Relaxed structures from a DFT study of an O vacancy near the interface of SiO2 on the polar faces of GaN

They can include metastable forms and reference structures, such as a clean host or a free molecule. Learned potentials proposed many of the starting structures, and made any amorphous part.

A periodic cell (Ga79H6N75O72Si33, charge +2), relaxed in r2SCAN:
265
Lattice="11.4786 0 0 -0.4415 11.4701 0 0.483 -0.349 25.1699" pbc="T T T"
N 2.277 8.879 0.439
N 8.438 7.258 0.519
N 4.585 11.147 0.58
N 9.371 4.214 0.692
N 6.244 4.911 0.741
N 3.217 5.761 0.705
N 0.108 6.503 0.719
N 5.394 8.049 0.68
N 1.875 0.484 0.846
N 1.002 3.493 0.849
N 10.698 9.592 0.82
N 7.706 10.372 0.781
N 10.306 1.214 0.904
N 7.194 1.95 0.881
N 4.105 2.751 0.962
Ga 4.06 9.385 1.218
Ga 8.008 5.464 1.273
Ga 1.873 7.083 1.275
Ga 10.248 7.768 1.263
Ga 7.176 8.588 1.343
Ga 1.008 10.121 1.341
Ga 6.754 0.138 1.372
Ga 3.71 0.913 1.351
Ga 8.969 2.46 1.44
Ga 2.756 4.023 1.437
Ga 11.113 4.759 1.374
Ga 4.991 6.232 1.371
Ga 0.555 1.73 1.511
Ga 5.878 3.211 1.524
Ga 9.433 10.912 1.482
N 1.897 7.072 3.246
N 10.251 7.802 3.244
N 4.088 9.345 3.211
N 6.755 0.143 3.33
N 3.678 0.913 3.326
N 11.146 4.747 3.325
N 8.062 5.521 3.254
N 4.989 6.282 3.307
N 7.188 8.566 3.28
N 1.017 10.096 3.289
N 0.582 1.701 3.425
N 8.954 2.461 3.386
N 5.874 3.214 3.433
N 2.766 4.003 3.368
N 9.411 10.87 3.404
Ga 3.219 5.797 3.944
Ga 0.12 6.548 3.907
Ga 8.507 7.285 3.938
Ga 5.411 8.076 3.922
Ga 2.348 8.84 3.929
Ga 1.913 0.403 3.971
Ga 10.287 1.191 4.028
Ga 7.195 1.922 4.009
Ga 4.088 2.704 3.995
Ga 1.001 3.498 4.003
Ga 9.374 4.262 3.969
Ga 6.318 5.021 3.979
Ga 10.735 9.568 3.951
Ga 7.636 10.343 3.977
Ga 4.547 11.104 3.955
N 1.904 0.401 5.926
N 7.192 1.932 5.947
N 4.095 2.712 5.944
N 1.008 3.48 5.938
N 9.379 4.257 5.92
N 6.318 5.021 5.926
N 3.241 5.788 5.888
N 0.137 6.545 5.877
N 8.514 7.293 5.9
N 5.436 8.071 5.892
N 2.36 8.848 5.889
N 10.752 9.579 5.904
N 7.649 10.342 5.93
N 4.558 11.107 5.92
N 10.298 1.18 5.976
Ga 3.667 0.913 6.543
Ga 2.772 4.017 6.536
Ga 11.154 4.756 6.523
Ga 1.919 7.059 6.503
Ga 10.279 7.811 6.536
Ga 6.769 0.145 6.567
Ga 0.602 1.688 6.572
Ga 8.956 2.464 6.552
Ga 5.877 3.233 6.551
Ga 8.067 5.525 6.593
Ga 4.998 6.291 6.564
Ga 7.199 8.565 6.567
Ga 4.121 9.328 6.57
Ga 1.026 10.095 6.567
Ga 9.425 10.841 6.56
N 1.95 7.064 8.435
N 6.788 0.147 8.523
N 3.668 0.917 8.499
N 8.953 2.453 8.491
N 5.876 3.236 8.504
N 2.76 4.034 8.476
N 11.152 4.74 8.47
N 5.017 6.286 8.53
N 10.279 7.815 8.492
N 7.219 8.567 8.535
N 1.036 10.098 8.549
N 9.454 10.83 8.517
N 0.627 1.684 8.552
N 8.06 5.514 8.564
N 4.142 9.324 8.55
Ga 4.078 2.744 9.048
Ga 0.179 6.544 8.994
Ga 10.288 1.176 9.063
Ga 7.19 1.951 9.136
Ga 1.016 3.51 9.123
Ga 9.395 4.224 9.142
Ga 4.57 11.142 9.107
Ga 1.944 0.39 9.194
Ga 6.29 4.996 9.229
Ga 3.244 5.795 9.164
Ga 8.532 7.294 9.195
Ga 5.484 8.039 9.197
Ga 2.351 8.81 9.155
Ga 10.767 9.557 9.211
Ga 7.69 10.348 9.175
N 4.022 2.774 10.938
N 0.253 6.543 10.865
N 10.303 1.178 10.982
N 7.164 1.949 11.093
N 0.97 3.508 11.142
N 9.39 4.193 11.097
N 3.264 5.793 11.091
N 2.389 8.825 11.125
N 7.753 10.371 11.123
N 4.556 11.164 11.081
N 8.535 7.273 11.184
N 5.511 8.061 11.227
N 10.82 9.491 11.235
N 1.965 0.406 11.312
N 6.247 4.965 11.253
Ga 0.56 1.682 11.482
Ga 4.159 9.357 11.462
Ga 11.137 4.866 11.582
Ga 10.375 7.621 11.645
Ga 6.811 0.154 11.705
Ga 3.785 1.056 11.713
Ga 8.955 2.401 11.717
Ga 5.76 3.125 11.694
Ga 9.542 10.871 11.736
Ga 2.774 4.034 11.771
Ga 8.047 5.453 11.768
Ga 1.924 7.012 11.784
Ga 4.948 6.284 11.941
Ga 7.292 8.622 11.886
Ga 1.092 10.032 11.964
O 10.681 6.031 13.066
O 4.908 2.004 13.19
H 2.755 3.938 13.297
H 1.73 6.91 13.296
O 10.669 -0.064 13.379
O 6.072 11.192 13.421
O 8.852 1.888 13.464
O 8.203 5.322 13.573
O 7.424 8.923 13.699
O 4.816 6.374 13.782
O 1.39 9.695 13.751
Si 9.645 5.556 14.22
Si 9.665 0.793 14.324
Si 6.936 10.288 14.424
Si 4.978 2.359 14.783
O 6.082 3.571 14.88
O 10.15 4.195 14.922
O 3.173 8.048 14.987
Si 2.258 9.368 15.044
O 8.211 11.163 15.01
Si 3.956 6.633 15.113
O 3.542 2.852 15.328
O 2.846 5.442 15.324
O 9.675 6.778 15.304
O 3.254 10.631 15.308
O 10.524 1.6 15.47
O 1.009 3.408 15.596
O 5.426 1.117 15.73
O 5.884 10.069 15.672
Si 10.919 3.128 15.844
Si 2.507 3.961 15.875
Si 4.635 11.027 16.045
Si 6.796 4.264 16.146
O 7.408 5.786 16.062
Si 8.531 6.918 16.409
O 1.31 9.151 16.407
O 4.837 6.725 16.525
O 8.137 8.508 16.559
O 7.939 3.237 16.68
O 10.366 10.01 17.076
O 5.68 4.385 17.324
O 10.434 3.345 17.416
O 2.606 4.037 17.477
Si 8.819 9.65 17.45
Si 0.408 9.72 17.564
O 4.401 10.878 17.644
O 7.854 10.965 17.605
Si 5.308 5.888 17.845
O 9.122 6.57 17.887
Si 8.918 3.271 17.966
O 1.107 10.934 18.374
Si 7.761 0.561 18.604
O 6.622 6.398 18.711
O 8.631 1.843 18.769
Si 2.733 4.881 18.82
O 4.081 5.774 18.885
O 1.49 5.967 18.899
O 0.056 8.577 18.947
O 8.442 4.377 19.032
O 8.923 9.234 19.03
Si 8.162 5.981 19.063
Si 4.855 -0.133 19.174
O 6.457 0.333 19.423
O 3.983 1.21 19.375
Si 0.99 7.217 19.765
Si 1.257 -0.074 19.937
Si 10.24 9.42 19.92
O 2.784 3.737 19.954
O 4.021 10.053 20.078
O 10.711 10.949 20.076
O 1.599 1.455 20.263
Si 3.075 2.197 20.339
O 2.253 8.042 20.271
O 8.679 6.535 20.486
O 11.363 6.612 20.774
Si 2.85 9.39 20.998
O 1.629 10.462 20.961
O 10.047 8.675 21.293
Si 9.913 7.05 21.39
O 3.893 2.278 21.711
O 5.319 0.087 22.297
O 3.215 8.959 22.496
Si 4.799 1.515 22.819
O 9.674 6.653 22.917
O 5.739 8.99 23.386
O 4.938 4.518 23.479
O 11.081 4.567 23.524
O 2.34 5.059 23.531
O 1.114 7.642 23.485
O 9.771 2.236 23.599
O 6.025 2.261 23.566
O 8.357 4.404 23.607
O 7.788 -0.241 23.713
O 1.117 1.207 23.704
O 6.975 6.608 23.658
O 8.41 8.666 23.675
O 4.264 6.945 23.788
Si 2.254 8.711 23.824
Ga 5.59 10.736 23.761
O 9.92 10.688 23.777
O 3.683 1.035 23.946
O 1.608 10.216 23.853
Si 9.788 3.774 24.041
Ga 6.603 4.025 23.977
Ga 0.772 5.881 23.952
Si 8.515 7.093 23.973
Ga 10.855 0.92 24.115
Si 3.783 5.407 24.081
Si 5.721 7.594 24.084
Si 8.452 10.19 24.182
Si 2.289 0.291 24.265
H 7.657 1.578 25.025
H 1.49 3.087 24.995
H 11.131 9.364 24.973
H 4.671 2.429 25.118

A periodic cell (Ga79H6N75O72Si33, charge +2), relaxed in HSE06:
265
Lattice="11.4786 0 0 -0.4415 11.4701 0 0.483 -0.349 25.1699" pbc="T T T"
N 8.441 7.263 0.524
N 2.283 8.882 0.451
N 4.588 11.151 0.594
N 9.375 4.218 0.701
N 6.246 4.913 0.749
N 3.221 5.764 0.713
N 0.113 6.506 0.732
N 5.398 8.053 0.692
N 10.702 9.596 0.829
N 7.708 10.374 0.795
N 1.881 0.485 0.857
N 10.308 1.218 0.912
N 7.197 1.953 0.893
N 1.005 3.496 0.86
N 4.108 2.751 0.971
Ga 4.064 9.389 1.228
Ga 8.009 5.468 1.275
Ga 1.878 7.086 1.283
Ga 10.252 7.772 1.27
Ga 7.18 8.59 1.348
Ga 1.012 10.123 1.347
Ga 6.757 0.142 1.381
Ga 3.714 0.915 1.362
Ga 8.972 2.464 1.446
Ga 2.76 4.024 1.442
Ga 11.117 4.763 1.383
Ga 4.994 6.235 1.377
Ga 0.557 1.733 1.516
Ga 5.88 3.213 1.53
Ga 9.437 10.916 1.487
N 10.253 7.805 3.248
N 4.09 9.348 3.217
N 6.757 0.146 3.337
N 3.68 0.916 3.334
N 11.148 4.75 3.332
N 8.063 5.525 3.256
N 4.99 6.286 3.311
N 1.9 7.075 3.252
N 7.19 8.569 3.284
N 1.02 10.098 3.293
N 0.584 1.704 3.429
N 8.956 2.465 3.391
N 5.876 3.218 3.438
N 2.769 4.006 3.372
N 9.413 10.873 3.408
Ga 3.221 5.8 3.947
Ga 0.122 6.552 3.909
Ga 8.509 7.288 3.94
Ga 5.413 8.079 3.925
Ga 2.351 8.843 3.933
Ga 1.914 0.406 3.974
Ga 10.289 1.194 4.029
Ga 7.197 1.926 4.011
Ga 4.091 2.707 3.998
Ga 1.003 3.5 4.005
Ga 9.375 4.266 3.971
Ga 6.32 5.025 3.98
Ga 10.737 9.571 3.952
Ga 7.639 10.345 3.979
Ga 4.549 11.107 3.959
N 1.904 0.405 5.926
N 7.193 1.935 5.947
N 4.096 2.715 5.945
N 1.008 3.483 5.938
N 9.379 4.261 5.92
N 6.319 5.024 5.926
N 3.241 5.792 5.889
N 0.138 6.549 5.877
N 8.515 7.296 5.9
N 5.436 8.074 5.893
N 2.361 8.85 5.89
N 10.753 9.582 5.904
N 7.65 10.344 5.929
N 4.559 11.109 5.922
N 10.299 1.183 5.976
Ga 3.667 0.916 6.54
Ga 8.957 2.467 6.549
Ga 5.878 3.236 6.548
Ga 2.773 4.02 6.533
Ga 11.154 4.76 6.52
Ga 1.918 7.062 6.501
Ga 10.279 7.814 6.534
Ga 6.771 0.149 6.563
Ga 0.602 1.692 6.57
Ga 8.067 5.528 6.591
Ga 4.999 6.294 6.561
Ga 7.2 8.567 6.564
Ga 4.122 9.33 6.569
Ga 1.026 10.098 6.564
Ga 9.426 10.844 6.556
N 1.947 7.066 8.432
N 6.788 0.151 8.517
N 3.667 0.921 8.493
N 8.954 2.456 8.487
N 5.876 3.24 8.5
N 2.76 4.037 8.47
N 11.15 4.744 8.464
N 5.016 6.288 8.525
N 10.278 7.818 8.489
N 7.219 8.57 8.53
N 4.141 9.326 8.549
N 1.035 10.101 8.542
N 9.453 10.832 8.512
N 0.627 1.687 8.55
N 8.059 5.518 8.56
Ga 4.078 2.747 9.038
Ga 0.176 6.546 8.989
Ga 10.287 1.178 9.055
Ga 7.189 1.954 9.127
Ga 1.016 3.516 9.114
Ga 9.393 4.227 9.135
Ga 2.347 8.813 9.146
Ga 4.57 11.147 9.097
Ga 1.945 0.391 9.185
Ga 6.289 5 9.224
Ga 3.243 5.798 9.155
Ga 8.53 7.297 9.189
Ga 5.484 8.039 9.189
Ga 10.767 9.562 9.203
Ga 7.689 10.351 9.165
N 4.02 2.777 10.928
N 0.245 6.546 10.86
N 10.305 1.181 10.973
N 7.161 1.953 11.083
N 0.965 3.514 11.127
N 9.387 4.196 11.087
N 3.262 5.797 11.082
N 2.387 8.831 11.113
N 7.75 10.375 11.111
N 4.552 11.167 11.069
N 6.246 4.968 11.247
N 8.532 7.278 11.178
N 5.506 8.064 11.216
N 10.819 9.494 11.225
N 1.964 0.41 11.3
Ga 4.156 9.36 11.436
Ga 0.564 1.689 11.454
Ga 11.131 4.869 11.574
Ga 10.37 7.627 11.629
Ga 6.808 0.157 11.69
Ga 3.783 1.06 11.696
Ga 8.954 2.402 11.702
Ga 5.757 3.128 11.68
Ga 9.54 10.874 11.724
Ga 2.769 4.037 11.754
Ga 8.047 5.456 11.76
Ga 1.92 7.016 11.768
Ga 4.943 6.287 11.932
Ga 7.287 8.629 11.874
Ga 1.09 10.034 11.956
O 10.676 6.023 13.061
O 4.895 2.02 13.181
H 2.741 3.933 13.285
H 1.719 6.919 13.285
O 10.648 -0.076 13.372
O 8.861 1.891 13.446
O 6.065 11.205 13.405
O 8.206 5.32 13.563
O 7.408 8.943 13.684
O 1.399 9.696 13.742
O 4.792 6.381 13.773
Si 9.642 5.55 14.216
Si 9.656 0.792 14.311
Si 6.922 10.304 14.41
Si 4.958 2.358 14.774
O 6.067 3.559 14.893
O 10.143 4.195 14.928
O 3.152 8.036 14.996
Si 2.242 9.356 15.045
O 8.192 11.178 15
Si 3.938 6.624 15.107
O 3.524 2.854 15.317
O 2.828 5.434 15.31
O 9.661 6.767 15.304
O 3.235 10.612 15.333
O 10.519 1.598 15.453
O 0.994 3.403 15.6
O 5.388 1.11 15.715
O 5.872 10.079 15.655
Si 10.906 3.12 15.841
Si 2.49 3.959 15.868
Si 4.621 11.023 16.044
O 7.397 5.77 16.062
Si 6.784 4.251 16.156
Si 8.519 6.9 16.409
O 1.282 9.135 16.396
O 4.821 6.703 16.518
O 8.132 8.49 16.565
O 7.924 3.226 16.692
O 10.354 9.994 17.08
O 5.672 4.375 17.332
O 10.417 3.321 17.414
O 2.594 4.044 17.467
Si 8.811 9.632 17.454
Si 0.395 9.704 17.561
O 4.417 10.877 17.646
O 7.855 10.951 17.61
Si 5.297 5.878 17.841
O 9.106 6.548 17.884
Si 8.906 3.254 17.971
O 1.097 10.918 18.363
Si 7.763 0.539 18.615
O 6.611 6.383 18.71
O 8.618 1.828 18.774
Si 2.728 4.87 18.817
O 4.071 5.768 18.881
O 1.483 5.949 18.915
O 0.052 8.566 18.944
O 8.435 4.361 19.036
O 8.921 9.224 19.032
Si 8.149 5.962 19.06
Si 4.865 -0.151 19.179
O 6.467 0.3 19.436
O 4 1.193 19.383
Si 0.982 7.204 19.767
Si 1.258 -0.091 19.924
O 2.792 3.715 19.938
Si 10.241 9.408 19.913
O 4.02 10.036 20.078
O 10.714 10.935 20.07
O 1.61 1.435 20.249
Si 3.082 2.18 20.333
O 2.245 8.028 20.268
O 8.67 6.52 20.478
O 11.349 6.61 20.771
O 1.629 10.446 20.944
Si 2.846 9.372 20.992
O 10.037 8.666 21.282
Si 9.897 7.044 21.383
O 3.888 2.268 21.71
O 5.326 0.097 22.317
O 3.206 8.948 22.491
Si 4.795 1.521 22.825
O 9.653 6.66 22.91
O 5.732 8.996 23.405
O 4.95 4.55 23.479
O 11.075 4.59 23.539
O 2.349 5.065 23.545
O 1.123 7.645 23.509
O 6.008 2.28 23.571
O 9.789 2.251 23.606
O 8.359 4.407 23.625
O 7.789 -0.238 23.737
O 1.121 1.199 23.725
O 6.973 6.618 23.671
O 8.404 8.673 23.691
O 4.26 6.96 23.81
Si 2.266 8.709 23.834
Ga 5.594 10.742 23.775
O 9.915 10.692 23.799
O 1.632 10.217 23.865
O 3.683 1.042 23.954
Ga 6.603 4.035 23.983
Ga 0.783 5.885 23.967
Si 8.512 7.1 23.98
Ga 10.857 0.923 24.123
Si 9.792 3.784 24.053
Si 3.789 5.419 24.091
Si 5.722 7.601 24.1
Si 8.452 10.193 24.201
Si 2.297 0.291 24.279
H 7.66 1.579 25.039
H 1.494 3.089 25.009
H 11.135 9.369 24.984
H 4.675 2.421 25.128

A periodic cell (Ga79H6N75O72Si33, charge +1, net moment 1 μB), relaxed in HSE06:
265
Lattice="11.4786 0 0 -0.4415 11.4701 0 0.483 -0.349 25.1699" pbc="T T T"
N 8.479 7.271 0.485
N 2.317 8.88 0.45
N 4.61 11.145 0.613
N 9.396 4.224 0.688
N 6.269 4.92 0.743
N 3.239 5.764 0.717
N 0.135 6.513 0.721
N 5.429 8.047 0.692
N 10.728 9.608 0.816
N 7.744 10.383 0.806
N 1.909 0.497 0.854
N 10.326 1.219 0.89
N 7.213 1.959 0.895
N 1.023 3.502 0.85
N 4.126 2.757 0.972
Ga 4.088 9.379 1.23
Ga 8.033 5.482 1.251
Ga 1.896 7.089 1.275
Ga 10.277 7.778 1.252
Ga 7.213 8.586 1.328
Ga 1.044 10.127 1.33
Ga 6.78 0.148 1.383
Ga 3.737 0.92 1.365
Ga 8.991 2.471 1.429
Ga 2.776 4.028 1.442
Ga 11.136 4.774 1.365
Ga 5.012 6.234 1.373
Ga 0.576 1.737 1.5
Ga 5.897 3.223 1.525
Ga 9.469 10.922 1.49
N 8.072 5.533 3.24
N 1.908 7.077 3.249
N 10.263 7.81 3.236
N 4.1 9.348 3.22
N 6.765 0.149 3.337
N 3.689 0.921 3.335
N 11.156 4.756 3.317
N 4.996 6.287 3.309
N 7.202 8.571 3.27
N 1.031 10.102 3.281
N 0.59 1.709 3.415
N 8.964 2.471 3.378
N 5.88 3.224 3.434
N 2.774 4.009 3.37
N 9.426 10.877 3.406
Ga 3.225 5.801 3.949
Ga 0.129 6.554 3.902
Ga 8.519 7.293 3.93
Ga 5.424 8.079 3.918
Ga 2.357 8.845 3.931
Ga 10.751 9.572 3.944
Ga 1.92 0.409 3.964
Ga 10.297 1.203 4.021
Ga 7.203 1.933 4.001
Ga 4.094 2.713 4
Ga 1.007 3.505 3.996
Ga 9.383 4.274 3.956
Ga 6.329 5.031 3.972
Ga 7.647 10.346 3.969
Ga 4.555 11.109 3.957
N 1.898 0.406 5.914
N 7.182 1.942 5.935
N 4.083 2.72 5.946
N 1 3.488 5.925
N 9.377 4.272 5.905
N 6.312 5.029 5.916
N 3.233 5.79 5.892
N 0.132 6.547 5.872
N 8.513 7.301 5.891
N 5.432 8.074 5.887
N 2.354 8.851 5.889
N 10.753 9.581 5.894
N 7.643 10.347 5.917
N 4.551 11.114 5.917
N 10.292 1.189 5.964
Ga 3.655 0.919 6.543
Ga 8.946 2.48 6.529
Ga 5.864 3.244 6.543
Ga 2.754 4.02 6.549
Ga 11.152 4.758 6.527
Ga 1.909 7.062 6.503
Ga 10.277 7.814 6.532
Ga 9.422 10.844 6.536
Ga 6.762 0.153 6.552
Ga 0.6 1.698 6.561
Ga 8.059 5.533 6.583
Ga 4.99 6.294 6.561
Ga 7.195 8.569 6.557
Ga 4.116 9.332 6.561
Ga 1.021 10.105 6.566
N 1.925 7.063 8.433
N 6.767 0.157 8.505
N 3.64 0.922 8.493
N 0.61 1.688 8.52
N 8.926 2.478 8.457
N 5.845 3.251 8.491
N 2.717 4.031 8.489
N 11.141 4.737 8.473
N 8.034 5.526 8.547
N 4.991 6.288 8.523
N 10.268 7.815 8.487
N 7.201 8.573 8.521
N 4.125 9.329 8.536
N 1.018 10.11 8.542
N 9.439 10.83 8.485
Ga 10.27 1.193 8.999
Ga 4.05 2.748 9.044
Ga 0.159 6.538 9.008
Ga 7.165 1.968 9.103
Ga 9.374 4.244 9.126
Ga 2.331 8.813 9.134
Ga 7.676 10.358 9.142
Ga 4.545 11.15 9.091
Ga 1.908 0.41 9.215
Ga 0.976 3.483 9.178
Ga 6.266 5.005 9.231
Ga 3.217 5.791 9.165
Ga 8.515 7.299 9.183
Ga 5.463 8.04 9.183
Ga 10.751 9.562 9.195
N 10.232 1.204 10.877
N 3.983 2.776 10.929
N 0.215 6.538 10.881
N 7.121 1.974 11.05
N 9.353 4.231 11.071
N 3.225 5.783 11.088
N 2.37 8.818 11.089
N 7.738 10.384 11.09
N 4.525 11.167 11.064
N 0.892 3.453 11.207
N 8.511 7.281 11.161
N 5.48 8.064 11.2
N 10.79 9.505 11.238
N 1.925 0.414 11.288
N 6.212 4.976 11.256
Ga 4.13 9.359 11.432
Ga 6.788 0.175 11.643
Ga 8.915 2.434 11.63
Ga 11.095 4.867 11.619
Ga 9.534 10.924 11.649
Ga 3.744 1.06 11.7
Ga 0.436 1.595 11.674
Ga 5.716 3.133 11.691
Ga 10.341 7.624 11.657
Ga 2.716 4.017 11.772
Ga 8.015 5.47 11.775
Ga 1.897 7.015 11.778
Ga 7.266 8.628 11.838
Ga 1.091 10.04 11.93
Ga 4.902 6.292 11.951
O 10.616 6.076 13.095
O 10.932 0.341 13.165
O 4.883 2.029 13.174
H 2.745 3.954 13.302
H 1.706 6.934 13.296
O 6.569 -0.184 13.373
O 8.913 2.025 13.398
O 8.17 5.354 13.575
O 7.389 8.929 13.634
O 1.438 9.695 13.684
O 4.726 6.466 13.778
Si 9.777 0.939 14.197
Si 9.578 5.631 14.275
Si 7.009 10.344 14.314
O 8.438 11.12 14.641
Si 4.949 2.355 14.78
O 6.071 3.546 14.901
O 10.108 4.315 15.046
Si 2.248 9.422 15.031
O 3.05 8.022 15.117
Si 3.902 6.644 15.151
O 3.376 10.589 15.154
O 3.494 2.841 15.284
O 2.831 5.42 15.328
O 9.542 6.883 15.334
O 10.521 1.682 15.431
O 5.999 10.134 15.584
O 5.392 1.114 15.71
O 0.963 3.465 15.652
Si 10.874 3.192 15.913
Si 2.49 3.95 15.895
Si 4.693 11.005 15.989
O 7.417 5.696 16.121
Si 6.792 4.175 16.204
O 1.24 9.486 16.308
O 4.832 6.679 16.533
Si 8.502 6.848 16.553
O 7.892 3.119 16.748
O 8.061 8.396 16.958
O 7.837 11.043 17.198
O 5.64 4.318 17.333
O 10.301 9.752 17.298
O 10.367 3.259 17.477
O 2.653 3.988 17.481
Si 8.74 9.737 17.516
O 4.391 10.761 17.563
Si 0.406 9.511 17.657
Si 5.3 5.824 17.848
O 9.156 6.336 17.94
Si 8.858 3.061 18.05
O 0.478 8.116 18.473
O 0.861 10.763 18.584
Si 8.002 0.179 18.681
O 6.636 6.281 18.713
O 8.668 1.621 18.816
Si 2.786 4.759 18.87
O 4.086 5.726 18.896
O 8.367 4.179 19.116
O 1.502 5.703 19.115
Si 8.151 5.788 19.099
Si 4.518 11.194 19.108
O 6.567 0.022 19.328
O 4.168 1.112 19.348
O 8.539 10.324 19.263
Si 1.048 7.148 19.651
O 2.942 3.568 19.922
O 3.995 9.975 20.05
Si 1.205 -0.186 20.122
O 1.792 1.292 20.34
Si 3.239 2.046 20.313
O 2.328 7.89 20.294
O 8.643 6.423 20.487
O 11.115 -0.232 20.564
O 11.329 6.828 20.711
Si 9.379 10.318 20.805
O 9.688 8.77 20.991
Si 2.853 9.263 20.975
O 1.584 10.268 21.051
Si 9.855 7.178 21.244
O 4.044 2.23 21.687
O 5.388 0.061 22.35
O 3.262 8.905 22.499
Si 4.885 1.499 22.834
O 9.69 6.795 22.811
O 5.77 8.986 23.417
O 4.955 4.503 23.504
O 11.075 4.642 23.529
O 1.128 7.682 23.537
O 6.087 2.263 23.599
O 9.828 2.273 23.592
O 8.385 4.438 23.617
O 2.361 5.079 23.554
O 1.159 1.205 23.729
O 7.015 6.622 23.652
O 8.401 8.706 23.703
O 9.915 10.716 23.727
O 7.798 -0.21 23.792
O 4.311 6.932 23.812
Si 2.306 8.717 23.819
Ga 5.612 10.718 23.81
Ga 0.797 5.921 23.936
Si 8.559 7.122 23.923
O 1.693 10.23 23.873
O 3.734 1.058 23.955
Si 9.815 3.807 24.036
Ga 6.633 4.034 23.973
Ga 10.891 0.939 24.1
Si 3.808 5.406 24.093
Si 5.761 7.587 24.098
Si 8.466 10.217 24.216
Si 2.349 0.305 24.271
H 7.657 1.58 25.042
H 1.52 3.098 24.999
H 11.17 9.368 24.971
H 4.684 2.428 25.129
